Relaxed structures from a DFT study of Au on Al's site at the 1/2⟨110⟩ edge dislocation in Al (Fm-3m)

They can include metastable forms and reference structures, such as a clean host or a free molecule. Learned potentials proposed many of the starting structures, and made any amorphous part.

The defect in the dipole's cell (Al743Au), relaxed in PBEsol with the first 500 atoms held:
744
Lattice="44.2214 0 0 0.0733 27.8419 2.4589 0 0 9.8355" pbc="T T T"
Al 5.705 1.381 0.748
Al 17.616 1.38 0.744
Al 8.663 1.494 0.717
Al 11.652 1.538 0.703
Al 14.649 1.497 0.713
Al 41.128 0.952 0.814
Al 44.054 1.094 0.795
Al 2.763 1.239 0.775
Al 20.571 1.227 0.774
Al 29.549 7.71 0.784
Al 32.38 7.662 0.786
Al 35.214 7.672 0.785
Al 38.047 7.735 0.78
Al 26.724 7.805 0.781
Al 40.875 7.838 0.775
Al 23.913 7.932 0.781
Al 43.688 7.966 0.775
Al 2.254 8.104 0.787
Al 21.132 8.079 0.795
Al 18.395 8.247 0.841
Al 4.997 8.258 0.827
Al 7.69 8.405 0.917
Al 15.707 8.394 0.939
Al 10.361 8.413 1.019
Al 13.035 8.398 1.031
Al 7.086 3.719 1.524
Al 16.238 3.718 1.517
Al 10.112 3.793 1.476
Al 13.195 3.79 1.47
Al 39.597 3.172 1.621
Al 42.499 3.298 1.605
Al 1.188 3.435 1.587
Al 22.164 3.411 1.589
Al 4.118 3.578 1.564
Al 19.221 3.568 1.561
Al 30.992 10.008 1.591
Al 33.796 9.988 1.591
Al 36.602 10.023 1.591
Al 28.193 10.083 1.593
Al 39.405 10.11 1.591
Al 25.406 10.202 1.598
Al 42.198 10.234 1.595
Al 0.751 10.38 1.605
Al 22.637 10.352 1.61
Al 3.505 10.539 1.625
Al 19.889 10.521 1.634
Al 41.995 17.297 1.618
Al 0.529 17.454 1.637
Al 3.306 17.599 1.646
Al 6.101 17.719 1.649
Al 17.312 17.719 1.646
Al 8.904 17.8 1.65
Al 11.71 17.828 1.65
Al 14.514 17.8 1.649
Al 6.241 10.697 1.658
Al 17.155 10.689 1.668
Al 8.977 10.79 1.696
Al 11.7 10.8 1.716
Al 14.421 10.78 1.704
Al 11.655 6.036 2.095
Al 8.524 6.027 2.199
Al 14.783 6.018 2.173
Al 5.454 5.922 2.335
Al 17.883 5.912 2.322
Al 32.364 5.342 2.441
Al 35.23 5.352 2.439
Al 38.097 5.42 2.431
Al 26.625 5.492 2.425
Al 40.967 5.527 2.42
Al 23.745 5.62 2.411
Al 43.842 5.652 2.407
Al 2.512 5.784 2.388
Al 20.845 5.761 2.386
Al 37.968 12.394 2.403
Al 40.745 12.508 2.413
Al 43.51 12.657 2.426
Al 2.047 12.819 2.445
Al 21.346 12.799 2.448
Al 1.468 26.739 2.443
Al 4.394 26.88 2.424
Al 19.069 26.879 2.423
Al 7.321 27.003 2.404
Al 16.133 27.007 2.401
Al 4.802 12.976 2.467
Al 18.598 12.964 2.473
Al 7.563 13.094 2.491
Al 10.326 13.146 2.512
Al 13.083 13.143 2.515
Al 15.841 13.085 2.497
Al 43.249 19.729 2.456
Al 1.818 19.867 2.466
Al 4.633 19.992 2.464
Al 18.784 19.995 2.46
Al 7.463 20.091 2.46
Al 10.297 20.148 2.455
Al 13.13 20.15 2.454
Al 15.961 20.096 2.456
Al 42.76 26.595 2.463
Al 1.297 1.166 3.244
Al 4.233 1.311 3.221
Al 19.095 1.305 3.219
Al 7.181 1.444 3.191
Al 16.135 1.446 3.186
Al 10.153 1.526 3.166
Al 13.155 1.528 3.164
Al 30.964 7.679 3.245
Al 33.797 7.66 3.245
Al 36.631 7.697 3.241
Al 28.135 7.753 3.241
Al 39.463 7.782 3.236
Al 25.316 7.866 3.239
Al 42.284 7.9 3.233
Al 0.865 8.034 3.237
Al 22.517 8.003 3.244
Al 39.321 14.789 3.223
Al 42.077 14.936 3.246
Al 39.665 0.886 3.283
Al 42.591 1.023 3.263
Al 3.632 8.179 3.261
Al 19.757 8.16 3.271
Al 6.349 8.34 3.325
Al 17.047 8.333 3.343
Al 0.611 15.098 3.266
Al 20.027 15.244 3.281
Al 3.373 15.255 3.282
Al 6.145 15.385 3.292
Al 17.263 15.379 3.293
Al 8.927 15.467 3.3
Al 11.709 15.494 3.305
Al 14.488 15.464 3.302
Al 0.233 22.114 3.297
Al 3.112 22.243 3.283
Al 5.983 22.359 3.272
Al 8.851 22.444 3.263
Al 14.583 22.448 3.261
Al 17.453 22.364 3.269
Al 11.717 22.477 3.258
Al 9.027 8.428 3.433
Al 11.697 8.394 3.499
Al 14.37 8.41 3.452
Al 11.652 3.796 3.923
Al 2.65 3.506 4.036
Al 20.697 3.488 4.035
Al 17.735 3.647 4
Al 5.596 3.651 4.005
Al 8.59 3.769 3.958
Al 14.726 3.768 3.95
Al 32.394 9.991 4.05
Al 35.199 9.999 4.049
Al 38.005 10.061 4.05
Al 38.147 3.118 4.088
Al 41.047 3.233 4.072
Al 23.627 3.337 4.059
Al 43.952 3.366 4.055
Al 29.592 10.04 4.051
Al 26.798 10.138 4.054
Al 40.803 10.168 4.051
Al 24.019 10.274 4.062
Al 43.587 10.305 4.057
Al 21.261 10.434 4.079
Al 2.13 10.458 4.072
Al 4.874 10.62 4.099
Al 18.521 10.609 4.109
Al 15.787 10.747 4.146
Al 7.609 10.757 4.136
Al 43.371 17.377 4.088
Al 1.915 17.529 4.102
Al 4.702 17.663 4.107
Al 18.706 17.662 4.103
Al 7.502 17.765 4.108
Al 10.307 17.821 4.109
Al 13.113 17.821 4.108
Al 15.914 17.766 4.107
Al 42.873 24.327 4.119
Al 1.567 24.467 4.101
Al 4.472 24.598 4.084
Al 18.979 24.6 4.082
Al 7.372 24.71 4.068
Al 16.072 24.715 4.065
Al 10.271 24.779 4.057
Al 13.17 24.782 4.056
Al 10.341 10.801 4.169
Al 13.059 10.794 4.173
Al 10.096 6.039 4.586
Al 13.213 6.032 4.57
Al 6.968 5.985 4.738
Al 16.353 5.978 4.715
Al 19.376 5.836 4.822
Al 3.973 5.853 4.828
Al 11.724 27.094 4.846
Al 33.797 5.339 4.899
Al 28.062 5.438 4.89
Al 36.663 5.38 4.894
Al 39.532 5.47 4.885
Al 25.187 5.554 4.878
Al 42.403 5.588 4.873
Al 1.063 5.718 4.858
Al 22.299 5.689 4.859
Al 39.358 12.445 4.867
Al 42.129 12.58 4.878
Al 0.669 12.738 4.894
Al 22.72 12.714 4.894
Al 3.424 12.899 4.914
Al 19.973 12.884 4.919
Al 6.181 13.042 4.938
Al 17.221 13.032 4.944
Al 41.868 19.656 4.902
Al 0.419 19.799 4.922
Al 3.223 19.931 4.925
Al 6.047 20.046 4.921
Al 17.374 20.05 4.917
Al 8.88 20.126 4.916
Al 14.546 20.129 4.914
Al 11.713 20.156 4.913
Al 41.292 26.522 4.933
Al 44.226 26.667 4.911
Al 2.931 26.811 4.892
Al 5.857 26.946 4.872
Al 17.601 26.947 4.871
Al 8.787 27.05 4.854
Al 14.664 27.054 4.852
Al 8.945 13.128 4.961
Al 14.462 13.121 4.967
Al 11.705 13.151 4.976
Al 8.663 1.494 5.635
Al 11.652 1.538 5.621
Al 14.649 1.497 5.631
Al 41.128 0.952 5.732
Al 44.054 1.094 5.713
Al 2.763 1.239 5.692
Al 20.571 1.227 5.692
Al 5.705 1.381 5.666
Al 17.616 1.38 5.662
Al 29.549 7.71 5.702
Al 32.38 7.662 5.704
Al 35.214 7.672 5.702
Al 38.047 7.735 5.698
Al 26.724 7.805 5.698
Al 40.875 7.838 5.693
Al 23.913 7.932 5.698
Al 43.688 7.966 5.693
Al 2.254 8.104 5.704
Al 21.132 8.079 5.712
Al 4.997 8.258 5.745
Al 40.7 14.858 5.694
Al 43.454 15.017 5.716
Al 1.99 15.178 5.734
Al 4.758 15.325 5.746
Al 18.647 15.317 5.747
Al 1.674 22.179 5.749
Al 4.548 22.304 5.736
Al 18.89 22.308 5.734
Al 7.418 22.407 5.726
Al 16.018 22.412 5.723
Al 10.284 22.468 5.719
Al 13.15 22.47 5.718
Al 18.395 8.247 5.759
Al 7.69 8.405 5.835
Al 7.536 15.433 5.756
Al 15.876 15.428 5.757
Al 10.318 15.488 5.762
Al 13.099 15.486 5.763
Al 43.008 22.048 5.767
Al 10.361 8.413 5.937
Al 13.035 8.397 5.948
Al 15.707 8.394 5.856
Al 7.086 3.719 6.442
Al 16.238 3.718 6.435
Al 10.112 3.792 6.393
Al 13.195 3.789 6.388
Al 39.597 3.172 6.539
Al 42.499 3.298 6.522
Al 1.188 3.435 6.505
Al 22.164 3.411 6.507
Al 4.118 3.578 6.481
Al 19.221 3.568 6.479
Al 30.992 10.008 6.509
Al 33.796 9.988 6.508
Al 36.602 10.023 6.508
Al 28.193 10.083 6.511
Al 39.405 10.11 6.509
Al 25.406 10.202 6.516
Al 42.198 10.234 6.512
Al 0.751 10.38 6.522
Al 22.637 10.352 6.528
Al 3.505 10.539 6.543
Al 41.995 17.297 6.536
Al 5.922 24.658 6.534
Al 17.525 24.662 6.532
Al 8.822 24.752 6.52
Al 11.72 24.79 6.514
Al 14.621 24.756 6.518
Al 19.889 10.521 6.552
Al 6.241 10.697 6.576
Al 17.155 10.689 6.586
Al 8.977 10.79 6.614
Al 11.7 10.8 6.634
Al 14.421 10.78 6.622
Al 0.529 17.454 6.555
Al 3.306 17.599 6.564
Al 6.101 17.719 6.567
Al 17.312 17.719 6.564
Al 8.904 17.8 6.567
Al 11.71 17.828 6.567
Al 14.514 17.8 6.566
Al 0.112 24.398 6.568
Al 3.02 24.534 6.551
Al 11.655 6.036 7.013
Al 8.525 6.027 7.116
Al 14.782 6.018 7.09
Al 17.883 5.912 7.24
Al 38.097 5.42 7.349
Al 26.625 5.492 7.343
Al 40.967 5.527 7.338
Al 23.745 5.62 7.328
Al 43.842 5.652 7.325
Al 2.512 5.784 7.306
Al 20.845 5.761 7.304
Al 5.454 5.922 7.253
Al 37.968 12.394 7.321
Al 40.745 12.508 7.331
Al 43.51 12.657 7.344
Al 4.394 26.88 7.342
Al 19.069 26.879 7.341
Al 7.321 27.003 7.321
Al 16.133 27.007 7.319
Al 10.255 27.081 7.307
Al 13.195 27.084 7.307
Al 32.364 5.342 7.358
Al 35.23 5.352 7.356
Al 2.047 12.819 7.362
Al 21.346 12.799 7.365
Al 4.802 12.976 7.385
Al 18.598 12.964 7.391
Al 7.563 13.094 7.408
Al 10.326 13.146 7.43
Al 13.083 13.143 7.433
Al 15.841 13.085 7.415
Al 43.249 19.729 7.374
Al 1.818 19.867 7.383
Al 4.633 19.992 7.382
Al 18.784 19.995 7.377
Al 7.463 20.091 7.377
Al 10.297 20.148 7.373
Al 13.13 20.15 7.372
Al 15.961 20.096 7.374
Al 42.76 26.595 7.38
Al 1.468 26.739 7.361
Al 4.233 1.311 8.139
Al 19.095 1.305 8.136
Al 7.181 1.444 8.108
Al 16.135 1.446 8.104
Al 10.153 1.526 8.083
Al 13.154 1.528 8.081
Al 39.321 14.789 8.141
Al 39.665 0.886 8.2
Al 42.591 1.023 8.18
Al 1.297 1.166 8.161
Al 30.964 7.68 8.162
Al 33.797 7.66 8.162
Al 36.631 7.697 8.159
Al 28.135 7.753 8.158
Al 39.463 7.782 8.153
Al 25.316 7.866 8.156
Al 42.284 7.9 8.15
Al 0.865 8.034 8.155
Al 22.518 8.003 8.161
Al 3.632 8.179 8.178
Al 19.757 8.159 8.188
Al 6.349 8.34 8.242
Al 42.077 14.936 8.164
Al 0.611 15.098 8.184
Al 20.027 15.244 8.198
Al 3.373 15.255 8.199
Al 6.145 15.385 8.21
Al 17.263 15.379 8.211
Al 8.927 15.467 8.218
Al 11.709 15.494 8.223
Al 14.488 15.464 8.22
Al 0.233 22.114 8.215
Al 3.112 22.243 8.201
Al 5.983 22.359 8.19
Al 8.851 22.444 8.18
Al 14.583 22.448 8.178
Al 17.453 22.364 8.187
Al 11.717 22.477 8.176
Al 17.047 8.334 8.26
Al 9.026 8.428 8.35
Al 11.697 8.394 8.416
Al 14.37 8.41 8.369
Al 11.652 3.796 8.841
Al 17.735 3.647 8.917
Al 5.597 3.651 8.922
Al 8.59 3.769 8.875
Al 14.726 3.768 8.867
Al 38.147 3.118 9.005
Al 41.047 3.233 8.989
Al 23.627 3.337 8.976
Al 43.952 3.366 8.972
Al 2.649 3.506 8.953
Al 20.697 3.488 8.953
Al 29.592 10.04 8.968
Al 32.394 9.991 8.967
Al 35.199 9.999 8.967
Al 26.798 10.138 8.971
Al 38.005 10.061 8.967
Al 40.803 10.168 8.969
Al 24.019 10.274 8.979
Al 43.587 10.305 8.975
Al 21.261 10.434 8.996
Al 2.13 10.458 8.99
Al 4.874 10.62 9.017
Al 18.522 10.609 9.026
Al 43.371 17.377 9.005
Al 1.915 17.529 9.019
Al 4.702 17.663 9.024
Al 18.706 17.662 9.021
Al 7.502 17.765 9.025
Al 10.307 17.821 9.026
Al 13.113 17.821 9.025
Al 15.914 17.766 9.024
Al 42.874 24.327 9.037
Al 1.567 24.467 9.018
Al 4.472 24.598 9.001
Al 18.979 24.6 8.999
Al 7.372 24.71 8.985
Al 16.072 24.715 8.983
Al 10.271 24.779 8.975
Al 13.17 24.782 8.974
Al 15.787 10.747 9.063
Al 7.609 10.757 9.053
Al 10.341 10.801 9.086
Al 13.059 10.794 9.09
Al 10.095 6.039 9.503
Al 13.213 6.032 9.488
Al 16.352 5.978 9.631
Al 19.376 5.836 9.739
Al 3.973 5.853 9.745
Al 6.968 5.985 9.654
Al 33.797 5.339 9.816
Al 28.062 5.438 9.807
Al 36.663 5.38 9.811
Al 39.532 5.47 9.802
Al 25.187 5.554 9.795
Al 42.403 5.588 9.79
Al 1.063 5.718 9.775
Al 22.299 5.689 9.777
Al 39.358 12.445 9.784
Al 42.129 12.58 9.795
Al 0.669 12.738 9.811
Al 22.72 12.714 9.812
Al 3.424 12.899 9.832
Al 19.973 12.884 9.837
Al 41.868 19.656 9.819
Al 0.419 19.799 9.839
Al 3.223 19.932 9.842
Al 6.047 20.046 9.838
Al 17.374 20.05 9.834
Al 8.88 20.126 9.833
Al 14.546 20.129 9.831
Al 11.713 20.156 9.83
Al 44.226 26.667 9.828
Al 2.931 26.811 9.81
Al 5.857 26.946 9.79
Al 17.601 26.948 9.788
Al 8.787 27.05 9.771
Al 11.724 27.094 9.764
Al 14.664 27.054 9.77
Al 6.181 13.042 9.855
Al 17.221 13.032 9.861
Al 8.945 13.128 9.878
Al 14.462 13.122 9.884
Al 11.705 13.151 9.893
Al 41.292 26.522 9.85
Al 40.7 14.858 10.611
Al 43.454 15.017 10.633
Al 7.418 22.407 10.643
Al 16.018 22.412 10.64
Al 10.284 22.468 10.636
Al 13.15 22.47 10.635
Al 1.99 15.178 10.651
Al 4.758 15.325 10.664
Al 18.647 15.317 10.664
Al 7.536 15.433 10.673
Al 15.876 15.428 10.674
Al 10.318 15.488 10.68
Al 13.099 15.486 10.681
Al 43.008 22.048 10.684
Al 1.674 22.179 10.666
Al 4.548 22.304 10.654
Al 18.89 22.308 10.651
Al 17.525 24.662 11.449
Al 8.822 24.751 11.437
Al 11.72 24.79 11.431
Al 14.621 24.756 11.435
Al 0.112 24.398 11.485
Al 3.02 24.534 11.468
Al 5.922 24.658 11.452
Al 10.255 27.081 12.225
Al 13.195 27.084 12.224
Al 32.332 0.712 0.846
Al 35.261 0.727 0.845
Al 29.4 0.783 0.83
Al 38.203 0.829 0.836
Al 26.451 0.924 0.814
Al 23.516 1.07 0.794
Al 33.801 16.997 1.532
Al 31.074 17.053 1.536
Al 30.901 3.048 1.634
Al 33.798 3.021 1.641
Al 27.998 3.136 1.621
Al 36.695 3.07 1.636
Al 25.084 3.268 1.609
Al 36.527 17.021 1.558
Al 28.351 17.117 1.571
Al 39.259 17.136 1.591
Al 25.614 17.277 1.595
Al 22.864 17.442 1.622
Al 20.097 17.595 1.64
Al 32.489 19.385 2.235
Al 35.149 19.364 2.274
Al 29.811 19.489 2.261
Al 29.498 5.391 2.435
Al 32.404 12.327 2.394
Al 35.186 12.33 2.397
Al 29.626 12.377 2.399
Al 26.855 12.484 2.409
Al 24.096 12.632 2.425
Al 37.808 19.421 2.356
Al 27.109 19.546 2.375
Al 40.502 19.578 2.425
Al 24.372 19.719 2.43
Al 22.003 26.73 2.441
Al 21.592 19.864 2.454
Al 33.868 26.242 2.522
Al 30.896 26.265 2.516
Al 36.877 26.339 2.527
Al 27.889 26.435 2.492
Al 39.821 26.453 2.489
Al 24.946 26.571 2.462
Al 22.045 1.148 3.244
Al 31.038 14.693 3.19
Al 33.794 14.662 3.188
Al 36.559 14.69 3.204
Al 28.282 14.773 3.212
Al 25.529 14.915 3.233
Al 30.863 0.747 3.298
Al 33.802 0.715 3.312
Al 36.733 0.773 3.301
Al 27.925 0.851 3.278
Al 24.985 0.994 3.262
Al 22.781 15.081 3.258
Al 26.141 21.959 3.311
Al 41.556 21.98 3.325
Al 23.211 22.108 3.292
Al 20.326 22.244 3.278
Al 38.592 21.845 3.401
Al 29.256 21.86 3.47
Al 32.356 21.758 3.578
Al 35.511 21.761 3.589
Al 32.439 17.021 3.992
Al 35.162 16.999 4.005
Al 29.714 17.077 4.007
Al 37.895 17.066 4.035
Al 26.983 17.196 4.041
Al 32.35 3.023 4.101
Al 35.248 3.039 4.1
Al 29.449 3.085 4.088
Al 26.542 3.199 4.074
Al 40.627 17.216 4.065
Al 24.243 17.363 4.066
Al 21.484 17.522 4.091
Al 27.792 24.146 4.139
Al 39.936 24.185 4.148
Al 24.823 24.307 4.108
Al 21.888 24.461 4.096
Al 30.848 24.033 4.247
Al 33.904 23.999 4.214
Al 36.972 24.061 4.209
Al 31.126 19.426 4.693
Al 33.805 19.397 4.697
Al 36.472 19.371 4.772
Al 28.459 19.489 4.787
Al 30.932 5.356 4.898
Al 31.014 12.347 4.855
Al 33.795 12.32 4.855
Al 28.24 12.425 4.862
Al 36.577 12.355 4.859
Al 25.473 12.554 4.874
Al 39.146 19.497 4.858
Al 25.746 19.64 4.866
Al 22.986 19.793 4.903
Al 20.19 19.931 4.916
Al 26.421 26.492 4.931
Al 23.474 26.649 4.909
Al 20.536 26.805 4.892
Al 29.392 26.347 4.956
Al 32.394 26.27 4.992
Al 35.378 26.287 4.988
Al 38.351 26.39 4.969
Al 32.416 14.669 5.647
Al 26.453 0.922 5.73
Al 23.514 1.072 5.713
Al 29.66 14.729 5.658
Al 35.174 14.67 5.655
Al 37.94 14.731 5.673
Al 26.902 14.835 5.679
Al 24.154 14.996 5.703
Al 21.406 15.164 5.729
Al 21.761 22.177 5.74
Al 32.329 0.713 5.772
Al 35.268 0.735 5.77
Al 29.392 0.792 5.753
Al 38.2 0.825 5.751
Al 27.584 21.888 5.793
Al 40.084 21.912 5.813
Al 24.655 22.036 5.757
Al 37.06 21.794 5.943
Al 30.806 21.791 6.048
Al 33.908 21.772 6.059
Al 27.996 3.139 6.541
Al 25.085 3.267 6.526
Al 31.079 17.039 6.459
Al 33.793 17.017 6.453
Al 36.524 17.025 6.478
Al 28.342 17.117 6.486
Al 39.258 17.137 6.51
Al 25.608 17.276 6.511
Al 22.863 17.442 6.539
Al 20.432 24.533 6.548
Al 30.901 3.044 6.558
Al 33.798 3.022 6.561
Al 36.697 3.072 6.553
Al 20.097 17.594 6.557
Al 29.268 24.067 6.627
Al 38.457 24.116 6.635
Al 26.28 24.236 6.583
Al 41.409 24.257 6.591
Al 23.347 24.387 6.562
Al 32.375 24.006 6.72
Al 35.434 24.018 6.674
Al 29.785 19.407 7.211
Al 35.12 19.386 7.176
Al 32.446 19.454 7.155
Al 32.404 12.327 7.312
Al 35.185 12.331 7.316
Al 29.626 12.38 7.316
Al 26.855 12.483 7.326
Al 24.095 12.63 7.342
Al 37.796 19.422 7.276
Al 27.094 19.55 7.293
Al 40.497 19.579 7.343
Al 24.364 19.716 7.347
Al 29.499 5.392 7.355
Al 21.588 19.863 7.369
Al 30.878 26.312 7.419
Al 36.863 26.33 7.439
Al 27.9 26.422 7.399
Al 39.822 26.454 7.408
Al 24.943 26.576 7.377
Al 22.004 26.728 7.36
Al 33.887 26.266 7.465
Al 31.039 14.689 8.109
Al 33.793 14.667 8.107
Al 36.556 14.693 8.122
Al 28.281 14.774 8.127
Al 25.525 14.907 8.149
Al 30.862 0.726 8.222
Al 33.793 0.707 8.228
Al 36.738 0.777 8.222
Al 27.924 0.852 8.201
Al 24.982 0.996 8.181
Al 22.042 1.149 8.162
Al 22.779 15.079 8.175
Al 26.118 21.96 8.239
Al 41.557 21.98 8.241
Al 23.203 22.107 8.204
Al 20.325 22.244 8.197
Al 29.049 21.805 8.291
Al 38.59 21.846 8.324
Al 35.505 21.768 8.462
Al 32.394 21.798 8.604
Al 32.433 17.032 8.913
Al 35.154 17.013 8.918
Al 29.716 17.063 8.935
Al 32.348 3.025 9.017
Al 35.245 3.036 9.017
Al 29.452 3.083 9.007
Al 26.542 3.2 8.992
Al 37.89 17.07 8.952
Al 26.97 17.177 8.954
Al 40.625 17.216 8.983
Al 24.235 17.357 8.987
Al 21.481 17.52 9.009
Al 24.811 24.311 9.03
Al 21.888 24.46 9.014
Al 30.764 24.05 9.059
Al 36.958 24.058 9.112
Al 27.744 24.168 9.055
Al 39.939 24.185 9.069
Al 33.941 24.008 9.183
Al 33.79 19.414 9.611
Al 31.115 19.479 9.649
Al 28.419 19.419 9.706
Al 36.459 19.38 9.684
Al 30.932 5.359 9.815
Al 31.014 12.344 9.772
Al 33.794 12.323 9.771
Al 28.24 12.426 9.78
Al 36.578 12.354 9.777
Al 25.474 12.553 9.792
Al 39.143 19.497 9.773
Al 25.727 19.633 9.783
Al 22.977 19.79 9.821
Al 20.189 19.932 9.835
Al 26.415 26.502 9.849
Al 23.474 26.651 9.828
Al 20.536 26.805 9.809
Al 32.367 26.233 9.908
Al 29.38 26.344 9.879
Al 35.386 26.293 9.92
Al 38.348 26.388 9.881
Al 29.66 14.723 10.578
Al 32.414 14.671 10.563
Al 35.176 14.667 10.569
Al 37.941 14.731 10.59
Al 26.904 14.838 10.6
Al 24.153 14.995 10.623
Al 21.405 15.163 10.647
Al 27.589 21.87 10.73
Au 30.466 21.923 10.676
Al 40.088 21.911 10.731
Al 24.645 22.036 10.673
Al 21.762 22.177 10.661
Al 37.055 21.794 10.853
Al 34.013 21.748 11.026
Al 38.452 24.114 11.546
Al 26.302 24.227 11.5
Al 41.411 24.257 11.509
Al 23.348 24.389 11.482
Al 20.433 24.533 11.466
Al 32.296 23.899 11.563
Al 35.473 24.03 11.621
Al 29.253 24.113 11.569
